Relaxed point defects in B11BeSi2MgLi (Cmc21)

Each is one defect in a periodic cell, named by the atoms that it adds and removes. Nearby atoms may have rearranged, and its site needn't be the most stable one. Unless it was free, the lattice is the bulk crystal's, which may come from another functional.

One interstitial B atom (B67Be6Li6Mg6Si12, charge -4, atomic moments summing to 0.5 μB), loosely relaxed in r2SCAN:
97
Lattice="6.1393 0 -8.5306 -3.0696 -5.6627 -8.5306 -3.0696 5.6627 -8.5306" pbc="T T T"
Mg -0.085 -0.791 -22.647
B 1.592 -1.972 -20.994
Be 0.011 1.002 -20.833
Si -0.027 -1.122 -20.213
B 1.018 2.355 -19.892
B 1.069 -3.316 -18.385
Mg -0.05 0.737 -18.395
B 2.078 2.376 -18.423
B -0.01 -1.739 -18.292
Si -3.095 -0.957 -18.12
B -3.085 1.124 -17.544
B -1.513 -1.922 -17.387
B 1.508 -1.919 -17.393
B 1.611 3.694 -17.331
B -1.628 1.959 -16.787
B 1.626 1.962 -16.756
B 1.412 -3.616 -16.63
Be 3.054 4.659 -16.555
Be 0.004 -1.04 -16.514
Si 3.066 -4.539 -15.958
Si -0.004 1.044 -15.981
B -3.064 1.723 -15.778
B -1.454 -2.07 -15.685
B 1.466 -2.055 -15.686
Li -3.294 -0.844 -15.67
Li 3.29 -0.816 -15.669
B 3.06 1.72 -15.739
B 2.069 3.284 -15.642
B 0.026 -2.887 -15.444
B -2.268 -2.316 -14.238
B 2.285 -2.314 -14.229
Mg -0.014 -0.943 -14.222
B -0.992 3.26 -14.187
B 0.967 3.265 -14.17
B -4.134 -2.386 -14.136
B -0.01 1.752 -14.067
B 3.141 -3.903 -14.044
Si -0.006 -4.663 -13.948
Si -3.066 0.964 -13.83
Si 3.067 0.975 -13.776
B -3.135 -1.111 -13.23
B 3.157 -1.12 -13.201
B -0.023 4.54 -13.233
B -1.643 -3.679 -13.119
B 1.652 -3.692 -13.138
B -1.456 1.948 -13.071
B 1.43 1.955 -13.058
B -4.639 1.944 -13.031
B -1.666 -1.962 -12.556
B 1.681 -1.971 -12.547
B 4.555 -1.993 -12.461
B -1.456 3.674 -12.515
B 1.41 3.687 -12.504
Be -0.014 1.007 -12.311
Si 0.013 -1.103 -11.748
Li -0.056 -4.776 -11.514
B 3.088 -1.759 -11.503
B -3.066 -1.681 -11.522
B -0.041 3.952 -11.517
B -2.076 -3.263 -11.403
B 2.068 -3.305 -11.426
Li -3.054 0.886 -11.417
B -0.996 2.367 -11.374
B 0.951 2.406 -11.368
B -4.055 -3.257 -11.341
Li 3.121 0.984 -11.337
Mg -3.267 -4.847 -9.856
B -0.999 -3.262 -9.936
B 0.981 -3.286 -9.94
Mg 0.212 0.777 -9.867
B -2.076 2.378 -9.891
B 1.99 2.353 -9.874
B 0.006 -1.772 -9.822
B -3.064 3.883 -9.776
Si -3.052 -0.953 -9.593
Si 3.074 -0.983 -9.627
B 3.051 1.046 -9.127
B -3.06 1.119 -8.971
B 1.464 -1.974 -8.827
B -1.44 -1.945 -8.815
B -1.626 3.707 -8.781
B -1.439 -3.683 -8.249
B -1.641 1.967 -8.21
B 1.626 2.025 -8.148
Be 0.019 -1.005 -8.049
Si 0.003 1.113 -7.428
B 3.05 1.179 -7.407
Li 3.081 -1.019 -7.199
B -0.945 -2.378 -7.122
B 0.999 -2.39 -7.139
B -2.119 3.273 -7.091
B -1.995 -2.386 -5.607
Mg 0.089 -0.775 -5.604
B -0.052 1.757 -5.504
B -1.482 1.965 -4.486
Be -0.009 1.034 -3.752
Si 0.013 -1.086 -3.145

Li in place of one Be atom (B66Be5Li7Mg6Si12, charge +3), loosely relaxed in r2SCAN:
96
Lattice="6.1393 0 -8.5306 -3.0696 -5.6627 -8.5306 -3.0696 5.6627 -8.5306" pbc="T T T"
Mg 0.445 -0.735 -22.641
Be 0.003 0.974 -20.782
Si 0.016 -1.124 -20.229
B 1.014 2.358 -19.896
B 0.987 -3.289 -18.454
B 2.137 2.343 -18.475
Mg 0.102 0.777 -18.39
B -0.006 -1.776 -18.318
Si -3.104 -0.952 -18.079
B -3.018 1.096 -17.516
B 1.831 3.744 -17.359
B -1.456 -1.99 -17.299
B 1.455 -1.979 -17.323
B 1.4 -3.712 -16.787
B -1.601 1.954 -16.76
B 1.71 2.042 -16.771
Be 0.019 -1.009 -16.547
Si 0.065 1.144 -15.954
Si 3.112 -4.104 -15.896
B 3.108 1.67 -15.759
B 0.001 -3.95 -15.724
Li -2.9 -0.888 -15.672
Li 2.623 -0.707 -15.69
B -3.026 1.685 -15.748
B -0.972 -2.398 -15.62
B 0.979 -2.421 -15.621
B 2.246 3.275 -15.561
B 4.037 -2.483 -14.191
B -3.992 -2.422 -14.165
B -2.057 -2.403 -14.152
B 2.072 -2.438 -14.163
B -0.955 3.28 -14.199
B 1.029 3.311 -14.179
Mg -0.113 -0.76 -14.103
B 0.047 1.786 -14.053
B 3.064 -3.973 -13.959
Si 0.015 -4.699 -13.771
Si -3.033 0.966 -13.808
Si 3.091 0.976 -13.815
B 3.085 -1.166 -13.272
B 0.03 4.54 -13.268
B -3.04 -1.142 -13.229
B -1.41 1.964 -13.073
B 1.491 1.992 -13.061
B -1.585 -3.712 -13.046
B 1.615 -3.722 -13.014
B -4.664 1.904 -13.036
B -4.472 -2.003 -12.478
B -1.601 -1.989 -12.483
B 1.656 -1.988 -12.483
B 4.523 -2.029 -12.508
B -1.386 3.678 -12.541
B 1.458 3.705 -12.498
Be 0.056 1.01 -12.31
Si 0.039 -1.103 -11.694
B 3.109 -1.751 -11.486
B -3.042 -1.749 -11.472
B 0.014 3.938 -11.491
Li 0.045 -4.804 -11.405
B -4.025 -3.315 -11.354
B -2.047 -3.306 -11.358
Li -2.951 0.795 -11.418
Li 3.006 0.862 -11.408
B -0.927 2.384 -11.388
B 1.006 2.39 -11.364
B 2.113 -3.29 -11.349
B -3.038 3.848 -9.956
Mg -2.989 -5.046 -9.852
B -0.934 -3.283 -9.943
B 1.021 -3.285 -9.902
Mg -0.047 0.808 -9.883
B -2.079 2.352 -9.948
B 2.091 2.374 -9.91
B 0.042 -1.77 -9.787
Si -3.036 -1.008 -9.53
Si 3.137 -0.978 -9.495
B -3.038 1.102 -8.984
B 3.083 1.097 -8.971
B -1.418 -1.993 -8.813
B 1.48 -1.986 -8.753
B -1.759 3.729 -8.802
B -1.356 -3.725 -8.289
B -1.637 2.016 -8.254
B 1.652 1.949 -8.221
Be -0.037 -1.033 -8.021
Si -0.022 1.14 -7.437
Li 4.307 -0.372 -7.223
B -0.973 -2.454 -7.119
B 0.998 -2.419 -7.07
Li 1.975 -0.422 -7.127
B -2.089 3.227 -7.036
Mg -0.611 -0.612 -5.622
B 0.047 1.759 -5.508
B -1.41 1.933 -4.521
Be 0.047 0.991 -3.761
Si 0.066 -1.132 -3.283

Li in place of one Be atom (B66Be5Li7Mg6Si12, charge +2, atomic moments summing to 0.6 μB), loosely relaxed in r2SCAN:
96
Lattice="6.1393 0 -8.5306 -3.0696 -5.6627 -8.5306 -3.0696 5.6627 -8.5306" pbc="T T T"
Mg 0.256 -0.832 -22.634
Be 0.021 0.972 -20.774
Si 0.03 -1.125 -20.21
B 1.027 2.364 -19.893
B 2.136 2.379 -18.458
B 1.002 -3.298 -18.449
Mg 0.116 0.791 -18.377
B 0.011 -1.79 -18.31
Si -3.054 -0.97 -18.09
B -3.003 1.085 -17.521
B 1.764 3.748 -17.351
B -1.438 -1.986 -17.304
B 1.467 -1.988 -17.316
B 1.411 -3.72 -16.78
B -1.592 1.944 -16.764
B 1.702 2.037 -16.765
Be 0.025 -1.023 -16.541
Si 3.127 -4.123 -15.894
Si 0.069 1.125 -15.95
B 3.123 1.742 -15.753
B 0.004 -3.952 -15.726
Li -3.088 -0.932 -15.684
Li 2.428 -0.57 -15.716
B -3.015 1.676 -15.748
B -0.974 -2.402 -15.625
B 0.985 -2.425 -15.613
B 2.208 3.322 -15.612
B 4.045 -2.494 -14.193
B -4.005 -2.413 -14.16
B -2.064 -2.405 -14.154
B 2.08 -2.443 -14.171
B -0.947 3.27 -14.198
B 1.035 3.305 -14.189
Mg -0.255 -0.726 -14.106
B 0.057 1.781 -14.052
B 3.079 -3.986 -13.956
Si 0.021 -4.707 -13.774
Si -3.027 0.954 -13.807
Si 3.1 0.994 -13.821
B 3.086 -1.173 -13.283
B 0.032 4.532 -13.267
B -3.032 -1.143 -13.222
B -1.402 1.956 -13.071
B 1.498 1.982 -13.056
B -1.583 -3.715 -13.048
B 1.626 -3.73 -13.017
B -4.653 1.901 -13.031
B -4.465 -1.996 -12.474
B -1.599 -1.997 -12.478
B 1.661 -1.993 -12.493
B 4.528 -2.031 -12.507
B -1.384 3.676 -12.538
B 1.47 3.701 -12.505
Be 0.063 1.012 -12.303
Si 0.05 -1.108 -11.703
B 3.107 -1.75 -11.493
B -3.036 -1.747 -11.465
B 0.029 3.936 -11.499
Li 0.1 -4.826 -11.403
B -2.041 -3.313 -11.356
B 2.118 -3.291 -11.352
Li -2.981 0.844 -11.4
Li 3.037 0.842 -11.408
B -0.927 2.387 -11.388
B 1.023 2.384 -11.368
B -4.014 -3.319 -11.348
B -0.927 -3.294 -9.942
B 1.025 -3.287 -9.903
Mg -0.065 0.808 -9.879
B -2.056 2.388 -9.933
B 2.101 2.369 -9.909
B -3.032 3.878 -9.896
Mg -2.912 -5.075 -9.841
B 0.04 -1.78 -9.788
Si -3.022 -1.003 -9.514
Si 3.113 -0.997 -9.502
B -3.025 1.128 -8.976
B 3.086 1.091 -8.971
B -1.413 -2.002 -8.809
B 1.473 -1.984 -8.757
B -1.672 3.752 -8.801
B -1.345 -3.735 -8.286
B -1.611 2.026 -8.25
B 1.657 1.944 -8.223
Be -0.029 -1.046 -8.011
Li 4.324 -0.307 -7.365
Si -0.007 1.122 -7.436
B -0.965 -2.461 -7.116
B 1.008 -2.433 -7.076
Li 1.99 -0.463 -7.087
B -2.061 3.286 -7.081
Mg -0.67 -0.586 -5.616
B 0.044 1.762 -5.508
B -1.403 1.934 -4.513
Be 0.055 0.985 -3.759
Si 0.069 -1.145 -3.272

Li in place of one Si atom (B66Be6Li7Mg6Si11, charge +3), loosely relaxed in r2SCAN:
96
Lattice="6.1393 0 -8.5306 -3.0696 -5.6627 -8.5306 -3.0696 5.6627 -8.5306" pbc="T T T"
Mg -0.01 -0.873 -22.582
B 1.636 -1.975 -21.018
Be 0.011 0.965 -20.794
Si -0.004 -1.138 -20.199
B 0.998 2.375 -19.893
B 0.937 -3.327 -18.483
Mg -0.006 0.796 -18.368
B 2.077 2.394 -18.432
B -0.026 -1.801 -18.306
Si -3.055 -1.014 -18.08
B -3.038 1.046 -17.532
B -1.449 -2.014 -17.3
B 1.421 -2.035 -17.321
B 1.594 3.719 -17.32
B 1.276 -3.724 -16.835
B -1.625 1.912 -16.766
B 1.617 1.987 -16.75
Be 3.052 4.647 -16.582
Be 0.001 -1.055 -16.541
Li 3.051 -2.835 -16.075
Si 0.011 1.058 -15.936
B -0.033 -4.045 -15.757
Li -2.99 -0.912 -15.667
B -3.059 1.631 -15.745
B 3.046 1.781 -15.714
B 0.949 -2.484 -15.633
B -0.991 -2.446 -15.624
B 2.039 3.321 -15.619
B -4.055 -2.391 -14.157
B -2.087 -2.417 -14.156
B 2.05 -2.424 -14.192
B 4.062 -2.4 -14.178
B -1 3.233 -14.161
B 0.955 3.265 -14.153
Mg -0.002 -0.832 -14.115
B -0.012 1.739 -14.031
Si -0.028 -4.736 -13.81
B 3.068 -3.799 -13.838
Si -3.058 0.93 -13.802
Si 3.051 0.996 -13.797
B 3.062 -1.118 -13.272
B -3.063 -1.138 -13.227
B -0.025 4.518 -13.23
B 1.582 -3.753 -13.047
B -1.628 -3.73 -13.045
B -4.653 1.933 -13.047
B -1.468 1.937 -13.038
B 1.431 1.947 -13.041
B -1.636 -1.988 -12.491
B 1.619 -1.982 -12.517
B 4.504 -1.962 -12.508
B -1.456 3.669 -12.484
B 1.416 3.678 -12.491
Be -0.015 0.995 -12.278
Si -0.012 -1.117 -11.683
B -3.068 -1.738 -11.471
B 3.059 -1.747 -11.524
B -0.017 3.923 -11.483
Li -0.104 -4.879 -11.423
B -4.073 -3.294 -11.375
B -2.079 -3.301 -11.37
B 2.079 -3.304 -11.372
Li 2.95 0.824 -11.432
Li -2.987 0.861 -11.396
B -1 2.373 -11.36
B 0.962 2.374 -11.365
B -0.967 -3.323 -9.95
B 0.998 -3.322 -9.919
Mg -0.022 0.809 -9.856
B -2.097 2.39 -9.887
B 2.035 2.36 -9.921
Mg -3.088 -4.791 -9.79
B 0.017 -1.811 -9.795
B -3.078 3.917 -9.783
Si 3.03 -1.025 -9.572
Si -3.103 -0.998 -9.51
B 3.006 1.049 -9.023
B -3.086 1.147 -8.936
B -1.443 -2.025 -8.794
B 1.432 -2.027 -8.775
B -1.614 3.723 -8.778
B -1.31 -3.722 -8.294
B 1.604 1.917 -8.247
B -1.653 1.992 -8.205
Be 0.005 -1.055 -8.015
Si -0.029 1.075 -7.404
Li 3.054 -0.94 -7.156
Li -2.282 -0.409 -7.199
B -0.958 -2.465 -7.103
B 0.984 -2.453 -7.093
B -2.067 3.324 -7.079
Mg 0.202 -0.802 -5.556
B -0.013 1.752 -5.5
B -1.463 1.952 -4.514
Be -0.018 1.001 -3.747
Si -0.009 -1.094 -3.153

Li in place of one Si atom (B66Be6Li7Mg6Si11, charge -3), loosely relaxed in r2SCAN:
96
Lattice="6.1393 0 -8.5306 -3.0696 -5.6627 -8.5306 -3.0696 5.6627 -8.5306" pbc="T T T"
Mg -0.063 -0.769 -22.682
B 1.622 -1.97 -21.016
Be -0.007 1.047 -20.844
Si 0.004 -1.048 -20.225
B 0.97 2.443 -19.927
B 0.945 -3.177 -18.421
Mg -0.001 0.926 -18.383
B 2.065 2.404 -18.433
B -0.007 -1.666 -18.295
Si -3.088 -0.953 -18.07
B -3.088 1.115 -17.513
B -1.464 -1.887 -17.301
B 1.448 -1.895 -17.308
B 1.649 3.696 -17.288
B 1.416 -3.624 -16.758
B -1.648 1.969 -16.752
B 1.651 1.979 -16.76
Be 3.1 4.627 -16.565
Be -0.004 -0.965 -16.528
Si 3.067 -4.572 -16.063
Si 0.004 1.109 -15.93
B -0.011 -3.877 -15.745
Li -3.077 -0.871 -15.663
Li 3.211 -0.856 -15.676
B -3.08 1.697 -15.742
B 3.08 1.72 -15.744
B -0.997 -2.337 -15.61
B 0.99 -2.35 -15.633
B 2.119 3.27 -15.632
B -4.06 -2.393 -14.163
B 2.074 -2.402 -14.218
B 4.043 -2.423 -14.22
B -0.997 3.273 -14.162
B 0.997 3.288 -14.162
B 3.049 -3.921 -14.1
B -2.092 -2.384 -14.145
Mg 0.057 -0.769 -14.108
B 0.01 1.776 -14.022
Si -0.012 -4.679 -13.822
Si -3.072 0.975 -13.793
Si 3.073 0.973 -13.829
B 3.072 -1.142 -13.311
B -3.078 -1.128 -13.221
B 0.004 4.542 -13.248
B 1.613 -3.702 -13.085
B -4.703 1.954 -13.09
B -1.638 -3.714 -13.028
B -1.433 1.956 -13.023
B 1.457 1.966 -13.041
B 1.63 -1.971 -12.559
B 4.508 -1.983 -12.569
B -1.65 -1.977 -12.478
B -1.42 3.694 -12.488
B 1.442 3.699 -12.483
Be 0.021 1.012 -12.224
Si -0.003 -1.116 -11.685
B 3.072 -1.61 -11.596
B -3.075 -1.728 -11.469
B 0.001 3.947 -11.476
Li -0.131 -4.766 -11.398
B 2.101 -3.22 -11.398
Li -2.87 0.88 -11.372
Li 3.058 0.97 -11.446
B -4.061 -3.276 -11.338
B -2.104 -3.293 -11.327
B -0.961 2.381 -11.328
B 0.986 2.397 -11.329
B -1.027 -3.305 -9.904
B 1.004 -3.264 -9.893
B -2.043 2.366 -9.896
B 2.095 2.495 -9.889
B -0.015 -1.831 -9.776
Mg 1.08 0.274 -9.783
Mg 5.035 0.271 -9.807
B -3.053 3.837 -9.787
Li 3.062 -1.045 -9.612
Si -3.062 -0.963 -9.533
B -3.045 1.122 -8.977
B 3.057 1.236 -8.964
B -1.467 -1.995 -8.794
B -1.605 3.681 -8.787
B 1.413 -1.978 -8.742
B -1.437 -3.712 -8.239
B -1.629 1.969 -8.224
B 1.635 2.048 -8.216
Be -0.038 -1.044 -8.019
Si -0.013 1.1 -7.495
Li 3.092 -0.867 -7.44
B -0.999 -2.409 -7.104
B 0.948 -2.414 -7.086
B -2.069 3.274 -7.087
Mg 0.032 -0.785 -5.599
B -0.001 1.75 -5.514
B -1.453 1.96 -4.52
Be -0.024 1.004 -3.702
Si 0 -1.126 -3.179

Li in place of one Si atom (B66Be6Li7Mg6Si11, charge +2, atomic moments summing to 0.5 μB), loosely relaxed in r2SCAN:
96
Lattice="6.1393 0 -8.5306 -3.0696 -5.6627 -8.5306 -3.0696 5.6627 -8.5306" pbc="T T T"
Mg 0.013 -0.737 -22.607
B 1.63 -1.971 -21.022
Be 0.007 0.988 -20.77
Si -0.007 -1.119 -20.202
B 0.992 2.383 -19.882
B 0.925 -3.322 -18.49
Mg -0.001 0.795 -18.372
B 2.071 2.406 -18.426
B -0.029 -1.8 -18.316
Si -3.055 -1.01 -18.078
B -3.03 1.055 -17.539
B -1.447 -2.011 -17.301
B 1.425 -2.041 -17.326
B 1.595 3.731 -17.314
B 1.281 -3.732 -16.853
B -1.625 1.919 -16.764
B 1.617 2 -16.744
Be 3.053 4.665 -16.582
Be 0.009 -1.061 -16.543
Li 3.053 -2.96 -16.043
Si 0.012 1.063 -15.94
B -0.029 -4.043 -15.758
Li -3 -0.905 -15.661
B -3.063 1.631 -15.748
B 3.045 1.786 -15.713
B 0.962 -2.498 -15.637
B -0.988 -2.445 -15.626
B 2.052 3.334 -15.608
B 2.071 -2.471 -14.182
B -4.061 -2.388 -14.16
B -2.085 -2.416 -14.158
B 4.043 -2.448 -14.168
B -1.003 3.236 -14.159
B 0.961 3.27 -14.151
Mg 0.046 -0.847 -14.114
B -0.013 1.743 -14.031
B 3.069 -3.932 -13.926
Si -0.014 -4.73 -13.804
Si -3.072 0.937 -13.794
Si 3.05 0.989 -13.798
B 3.063 -1.146 -13.274
B -3.066 -1.136 -13.229
B -0.025 4.52 -13.228
B -1.628 -3.732 -13.051
B 1.6 -3.757 -13.026
B -4.673 1.927 -13.027
B -1.47 1.936 -13.04
B 1.431 1.951 -13.041
B -1.637 -1.985 -12.493
B 1.622 -2.003 -12.516
B 4.506 -1.985 -12.506
B -1.457 3.672 -12.481
B 1.42 3.682 -12.491
Be -0.016 0.997 -12.28
Si -0.006 -1.118 -11.691
B -3.071 -1.738 -11.476
B 3.06 -1.739 -11.516
B -0.016 3.924 -11.483
Li -0.054 -4.864 -11.426
B -4.079 -3.292 -11.382
B -2.077 -3.298 -11.376
B 2.087 -3.293 -11.361
Li 2.963 0.824 -11.432
Li -3.029 0.872 -11.397
B -1.002 2.374 -11.359
B 0.96 2.376 -11.364
B -0.958 -3.313 -9.959
B 1.006 -3.305 -9.915
Mg -0.023 0.807 -9.857
B -2.101 2.395 -9.885
B 2.032 2.36 -9.921
Mg -3.093 -4.782 -9.794
B 0.016 -1.795 -9.792
B -3.08 3.923 -9.781
Si 3.031 -1.007 -9.568
Si -3.102 -1.001 -9.51
B 3.004 1.054 -9.019
B -3.09 1.152 -8.934
B -1.445 -2.024 -8.796
B 1.431 -2.014 -8.769
B -1.619 3.731 -8.777
B -1.309 -3.724 -8.315
B 1.603 1.918 -8.245
B -1.657 2 -8.203
Be -0.008 -1.057 -8.008
Si -0.035 1.079 -7.409
Li -2.323 -0.452 -7.186
B -0.971 -2.478 -7.103
B 0.98 -2.451 -7.091
Li 3.079 -0.926 -7.146
B -2.079 3.333 -7.074
Mg 0.185 -0.809 -5.553
B -0.016 1.755 -5.503
B -1.465 1.955 -4.519
Be -0.02 1.003 -3.749
Si -0.016 -1.092 -3.151

Li in place of one Si atom (B66Be6Li7Mg6Si11, charge -2, atomic moments summing to 0.6 μB), loosely relaxed in r2SCAN:
96
Lattice="6.1393 0 -8.5306 -3.0696 -5.6627 -8.5306 -3.0696 5.6627 -8.5306" pbc="T T T"
Mg 0.137 -0.66 -22.664
B 1.447 1.94 -21.506
B 1.618 -1.973 -21.035
Be -0.009 1.022 -20.716
Si -0.02 -1.101 -20.211
B 0.99 2.408 -19.842
B 0.917 -3.286 -18.46
Mg -0.058 0.783 -18.358
B 2.072 2.4 -18.413
B -0.027 -1.776 -18.32
Si -3.056 -0.985 -18.076
B -3.025 1.123 -17.546
B -1.468 -1.968 -17.319
B 1.43 -2.013 -17.339
B 1.633 3.714 -17.3
B 1.366 -3.778 -16.839
B -1.618 1.97 -16.757
B 1.636 1.969 -16.75
Be 3.115 4.649 -16.551
Be 0.01 -1.048 -16.548
Si 0.011 1.081 -15.942
Li 3.078 -4.305 -15.846
B -0.027 -3.937 -15.76
B -3.078 1.705 -15.775
B 1.023 -2.476 -15.66
Li 3.118 -0.966 -15.668
Li -3.549 -0.652 -15.727
B 3.066 1.708 -15.747
B -1.025 -2.393 -15.646
B 2.107 3.285 -15.618
B 2.102 -2.503 -14.171
B 4.014 -2.502 -14.167
B -4.064 -2.402 -14.181
B -2.111 -2.388 -14.188
B -0.995 3.282 -14.189
B 0.981 3.296 -14.177
Mg 0.002 -0.874 -14.133
B -0.007 1.778 -14.047
B 3.055 -4.005 -13.884
Si -0.011 -4.689 -13.796
Si -3.079 0.978 -13.802
Si 3.054 0.963 -13.814
B 3.066 -1.168 -13.254
B -0.006 4.545 -13.251
B -3.085 -1.126 -13.249
B -1.636 -3.71 -13.06
B -1.459 1.962 -13.059
B 1.443 1.969 -13.057
B 1.602 -3.716 -12.971
B -1.65 -1.975 -12.511
B 1.633 -1.983 -12.485
B 4.508 -1.982 -12.482
B -1.447 3.7 -12.504
B 1.423 3.699 -12.5
Be -0.008 1.016 -12.303
Si -0.004 -1.095 -11.703
B -3.083 -1.734 -11.498
B 3.072 -1.708 -11.473
B -0.016 3.942 -11.494
Li 0.064 -4.803 -11.406
B -4.09 -3.286 -11.38
B -2.065 -3.281 -11.382
Li 3.109 0.848 -11.4
Li -3.152 0.867 -11.4
B -0.997 2.382 -11.381
B 0.963 2.39 -11.373
B 2.095 -3.248 -11.317
B -0.939 -3.271 -9.948
B 1.012 -3.256 -9.9
Mg 0 0.806 -9.856
B -2.088 2.372 -9.903
B 2.034 2.39 -9.92
B 0.012 -1.755 -9.786
B -3.061 3.892 -9.775
Mg -3.087 -4.724 -9.637
Si -3.084 -1.009 -9.555
Si 3.045 -0.975 -9.499
B -3.079 1.109 -8.971
B 3.008 1.118 -8.999
B -1.447 -2.002 -8.818
B 1.447 -1.963 -8.769
B -1.615 3.683 -8.79
B -1.388 -3.77 -8.336
B -1.64 1.945 -8.229
B 1.594 1.964 -8.236
Be -0.028 -1.051 -8.01
Si -0.023 1.06 -7.414
Li 4.007 -0.33 -7.291
B -1.042 -2.482 -7.138
B 0.99 -2.405 -7.103
B -2.089 3.254 -7.096
Mg 0.014 -0.878 -5.583
B -0.012 1.754 -5.512
B -1.462 1.95 -4.527
Be -0.01 1.016 -3.735
Si -0.001 -1.072 -3.13

Li in place of one B atom (B65Be6Li7Mg6Si12, charge +2), loosely relaxed in r2SCAN:
96
Lattice="6.1393 0 -8.5306 -3.0696 -5.6627 -8.5306 -3.0696 5.6627 -8.5306" pbc="T T T"
Mg -0.095 -0.787 -22.644
Be 0.034 1.006 -20.787
Si 0.015 -1.172 -20.17
B 1.016 2.385 -19.88
Mg 0.042 0.819 -18.354
B 2.095 2.397 -18.412
B -0.107 -1.839 -18.283
Si -3.057 -0.953 -18.082
B -3.05 1.125 -17.505
B -1.5 -2.042 -17.262
B 1.455 -1.95 -17.342
B 1.627 3.71 -17.295
B 1.39 -3.654 -16.885
B -1.627 1.968 -16.753
B 1.643 1.978 -16.738
Be -0.017 -1.035 -16.542
Be 3.078 4.67 -16.536
Si 3.046 -4.551 -15.969
Si -0.007 1.089 -15.942
B 0.02 -3.969 -15.795
B -3.07 1.709 -15.754
B 1.009 -2.419 -15.657
Li -2.971 -0.813 -15.672
B 3.069 1.732 -15.7
B -0.976 -2.417 -15.618
Li 3.177 -0.83 -15.649
B 2.087 3.282 -15.61
B -2.056 -2.356 -14.157
B 2.097 -2.404 -14.173
B 4.071 -2.394 -14.157
B -4.031 -2.344 -14.17
B -0.99 3.28 -14.168
B 0.98 3.274 -14.153
Mg 0.083 -0.834 -14.128
B 3.083 -3.901 -14.039
B -0.005 1.77 -14.032
Si 0.039 -4.687 -13.824
Si -3.056 1.003 -13.821
Si 3.104 1.007 -13.721
B -3.014 -1.052 -13.272
B 3.106 -1.123 -13.22
B 0.008 4.554 -13.232
B -1.552 -3.664 -13.071
B -1.467 1.984 -13.056
B 1.639 -3.709 -13.037
B -4.666 1.957 -13.042
B 1.431 1.966 -13.012
B -1.555 -1.899 -12.553
B 1.666 -1.965 -12.481
B 4.524 -1.97 -12.481
B -4.43 -1.9 -12.49
B -1.442 3.717 -12.5
B 1.423 3.679 -12.48
Be -0.053 1.031 -12.282
Si 0.036 -1.082 -11.673
B -3.628 -3.128 -11.604
B 3.099 -1.739 -11.465
B -2.946 -1.577 -11.52
Li 2.1 0.358 -11.509
B -0.016 3.964 -11.484
Li 0.11 -4.776 -11.416
B 2.105 -3.279 -11.356
B -1.922 -3.216 -11.382
Li -3.09 0.939 -11.414
B -1.011 2.412 -11.37
B 0.892 2.391 -11.326
Li 3.766 2.014 -10.768
B 1.007 -3.265 -9.889
B -0.929 -3.246 -9.907
B -2.096 2.403 -9.882
Mg -2.961 -4.816 -9.829
B 0.029 -1.739 -9.763
Mg -0.198 0.829 -9.807
B 1.9 2.315 -9.845
B -3.057 3.919 -9.757
Si -3.07 -0.953 -9.543
Si 3.095 -0.965 -9.53
B -3.067 1.129 -8.952
B 2.921 1.088 -8.978
B -1.44 -1.953 -8.782
B 1.464 -1.969 -8.765
B -1.61 3.693 -8.75
B -1.432 -3.688 -8.243
B 1.566 1.927 -8.165
B -1.645 1.978 -8.194
Be 0.009 -1.015 -7.996
Si -0.034 1.072 -7.367
B -0.982 -2.396 -7.102
B 0.999 -2.397 -7.095
Li 2.993 -0.857 -7.148
B -2.074 3.292 -7.066
Mg -0.004 -0.87 -5.567
B 0.022 1.793 -5.487
B -1.399 2.009 -4.485
Be 0.094 1 -3.746
Si 0.011 -1.085 -3.13
